Relaxed surfaces of IrB6O12 (R-3)

Miller indices refer to the conventional cell with roughly a = 6.8 Å, c = 16.1 Å. A slab's termination, or an adsorbate's site, needn't be the most stable one. Unless it was free, the lattice is the bulk crystal's, which may come from another functional.

A (0001) slab (24 B, 4 Ir and 48 O atoms), relaxed in r2SCAN+rVV10:
76
Lattice="6.9135 0 0 0 11.9745 0 0 0 22.171" pbc="T T F"
B 3.095 0.672 7.212
O 4.423 1.016 7.154
O 2.124 1.645 7.155
B 4.781 2.343 7.212
B 2.49 2.968 7.213
O 3.818 3.321 7.155
B 6.551 6.659 7.212
O 0.966 7.003 7.154
O 5.581 7.632 7.155
B 1.324 8.33 7.212
B 5.947 8.955 7.213
O 0.361 9.309 7.155
O 6.104 2.657 7.3
O 1.556 3.957 7.3
O 6.162 5.356 7.3
O 2.647 8.644 7.3
O 5.013 9.944 7.3
O 2.705 11.343 7.3
Ir 6.912 3.99 8.405
Ir 3.455 9.977 8.405
O 0.753 2.624 9.504
O 5.351 4.019 9.504
O 0.803 5.326 9.505
O 4.21 8.611 9.504
O 1.895 10.006 9.504
O 4.26 11.314 9.505
B 0.362 1.326 9.609
B 4.422 5.006 9.609
B 2.123 5.637 9.609
B 3.819 7.313 9.609
B 0.965 10.993 9.609
B 5.58 11.625 9.609
O 1.33 0.345 9.671
O 5.945 0.978 9.673
O 3.089 4.658 9.672
O 4.787 6.332 9.671
O 2.488 6.966 9.673
O 6.546 10.645 9.672
O 0.368 1.329 12.499
O 4.425 5.009 12.498
O 2.127 5.642 12.5
O 3.824 7.316 12.499
O 0.969 10.996 12.498
O 5.583 11.629 12.5
B 1.334 0.35 12.562
B 5.948 0.981 12.562
B 3.094 4.662 12.563
B 4.791 6.337 12.562
B 2.491 6.968 12.562
B 6.551 10.649 12.563
O 2.654 0.661 12.666
O 5.019 1.969 12.667
O 2.704 3.363 12.667
O 6.11 6.648 12.666
O 1.562 7.956 12.667
O 6.16 9.35 12.667
Ir 3.459 1.997 13.766
Ir 0.002 7.985 13.766
O 4.209 0.631 14.871
O 1.9 2.031 14.871
O 4.266 3.33 14.871
O 0.752 6.619 14.871
O 5.357 8.018 14.871
O 0.809 9.317 14.871
O 6.552 2.666 15.016
B 0.967 3.019 14.958
B 5.589 3.644 14.959
O 1.333 4.342 15.016
O 5.947 4.971 15.017
B 0.362 5.316 14.959
O 3.095 8.653 15.016
B 4.424 9.007 14.958
B 2.133 9.631 14.959
O 4.789 10.33 15.016
O 2.49 10.958 15.017
B 3.819 11.303 14.959

A (0001) slab (36 B, 6 Ir and 72 O atoms), relaxed in r2SCAN+rVV10 with the first 38 atoms held:
114
Lattice="6.9135 0 0 0 11.9745 0 0 0 27.5052" pbc="T T F"
O 0.366 1.327 12.494
O 4.423 5.007 12.494
O 2.124 5.641 12.494
O 3.823 7.314 12.494
O 0.966 10.994 12.494
O 5.581 11.628 12.494
B 1.332 0.347 12.555
B 5.947 0.98 12.555
B 3.091 4.66 12.555
B 4.789 6.335 12.555
B 2.49 6.967 12.555
B 6.548 10.647 12.555
O 2.653 0.657 12.654
O 5.018 1.969 12.654
O 2.699 3.361 12.654
O 6.11 6.644 12.654
O 1.561 7.956 12.654
O 6.156 9.349 12.654
Ir 3.457 1.996 13.753
Ir 0 7.983 13.753
O 4.214 0.63 14.851
O 1.895 2.023 14.851
B 0.967 3.011 14.95
O 4.261 3.335 14.851
B 5.581 3.644 14.95
B 0.365 5.319 14.95
O 0.757 6.617 14.851
O 5.352 8.01 14.851
B 4.424 8.999 14.95
O 0.804 9.322 14.851
B 2.125 9.631 14.95
B 3.822 11.306 14.95
O 6.547 2.664 15.011
O 1.332 4.338 15.011
O 5.947 4.972 15.011
O 3.091 8.652 15.011
O 4.789 10.325 15.011
O 2.491 10.959 15.011
B 3.095 0.672 7.212
O 4.423 1.016 7.154
O 2.124 1.645 7.155
B 4.781 2.343 7.212
B 2.49 2.968 7.213
O 3.818 3.321 7.155
B 6.551 6.659 7.212
O 0.966 7.003 7.154
O 5.581 7.632 7.155
B 1.324 8.33 7.212
B 5.947 8.955 7.213
O 0.361 9.309 7.155
O 6.104 2.657 7.3
O 1.556 3.957 7.3
O 6.162 5.356 7.3
O 2.647 8.644 7.3
O 5.013 9.944 7.3
O 2.705 11.343 7.3
Ir 6.912 3.99 8.405
Ir 3.455 9.977 8.405
O 0.753 2.624 9.504
O 5.351 4.019 9.504
O 0.803 5.326 9.505
O 4.21 8.611 9.504
O 1.895 10.006 9.504
O 4.26 11.314 9.505
B 0.362 1.326 9.609
B 4.422 5.006 9.609
B 2.123 5.637 9.609
B 3.819 7.313 9.609
B 0.965 10.993 9.609
B 5.58 11.625 9.609
O 1.33 0.345 9.671
O 5.945 0.978 9.673
O 3.089 4.658 9.672
O 4.787 6.332 9.671
O 2.488 6.966 9.673
O 6.546 10.645 9.672
O 0.969 3.013 17.833
O 5.583 3.646 17.834
O 0.368 5.321 17.833
O 4.425 9 17.833
O 2.127 9.634 17.834
O 3.824 11.308 17.833
B 6.551 2.666 17.897
B 1.334 4.341 17.896
B 5.948 4.973 17.897
B 3.094 8.653 17.897
B 4.791 10.329 17.896
B 2.491 10.96 17.897
O 6.16 1.367 18.001
O 2.654 4.652 18.001
O 5.019 5.96 18.001
O 2.704 7.355 18.001
O 6.11 10.64 18.001
O 1.562 11.947 18.001
Ir 0.002 0.002 19.101
Ir 3.459 5.989 19.101
O 5.357 0.035 20.205
O 0.809 1.334 20.205
O 4.209 4.623 20.205
O 1.9 6.022 20.205
O 4.266 7.322 20.205
O 0.752 10.61 20.205
B 4.424 1.024 20.292
B 2.133 1.648 20.293
B 3.819 3.32 20.293
B 0.967 7.011 20.292
B 5.589 7.636 20.293
B 0.362 9.307 20.293
O 3.095 0.67 20.35
O 4.789 2.347 20.35
O 2.49 2.975 20.351
O 6.552 6.657 20.35
O 1.333 8.334 20.35
O 5.947 8.963 20.351
